Relaxed structures: Cu3VS2Te2

In Cu3VS2Te2, every Cu atom was replaced by Ag or Au. Each began in the structure of Cu3VS2Te2, and the atoms and the lattice relaxed within its symmetry.

Cu3VS2Te2 (Cmm2), relaxed in mBEEF (VASP):
{"group": "Cmm2", "cell": {"a": 7.769, "b": 8.203, "c": 5.698}, "sites": [["Cu", "2a", 0, 0, 0.0054], ["Cu", "4c", 0.25, 0.25, 0.5304], ["S", "4e", 0, 0.2186, 0.7451], ["Te", "4d", 0.234, 0.5, 0.2636], ["V", "2a", 0, 0, 0.52]]}

Ag3VS2Te2 (Cmm2), relaxed in PBEsol (our DFT code):
{"group": "Cmm2", "cell": {"a": 8.147, "b": 8.966, "c": 6.038}, "sites": [["Ag", "2a", 0, 0, 0.0173], ["Ag", "4c", 0.25, 0.25, 0.5217], ["S", "4e", 0, 0.2008, 0.7351], ["Te", "4d", 0.2333, 0.5, 0.2746], ["V", "2a", 0, 0, 0.5235]]}

Ag3VS2Te2 (Cmm2), relaxed in mBEEF (VASP):
{"group": "Cmm2", "cell": {"a": 8.385, "b": 9.097, "c": 6.166}, "sites": [["Ag", "2a", 0, 0, 0.0235], ["Ag", "4c", 0.25, 0.25, 0.5172], ["S", "4e", 0, 0.1986, 0.7302], ["Te", "4d", 0.2438, 0.5, 0.2802], ["V", "2a", 0, 0, 0.5249]]}

Au3VS2Te2 (Cmm2), relaxed in PBEsol (our DFT code):
{"group": "Cmm2", "cell": {"a": 8.111, "b": 8.746, "c": 5.924}, "sites": [["Au", "2a", 0, 0, 0.0222], ["Au", "4c", 0.25, 0.25, 0.5224], ["S", "4e", 0, 0.208, 0.7406], ["Te", "4d", 0.2273, 0.5, 0.266], ["V", "2a", 0, 0, 0.5233]]}

Au3VS2Te2 (Cmm2), relaxed in mBEEF (VASP):
{"group": "Cmm2", "cell": {"a": 8.207, "b": 8.714, "c": 5.975}, "sites": [["Au", "2a", 0, 0, 0.0245], ["Au", "4c", 0.25, 0.25, 0.5195], ["S", "4e", 0, 0.2095, 0.7392], ["Te", "4d", 0.2352, 0.5, 0.2693], ["V", "2a", 0, 0, 0.523]]}
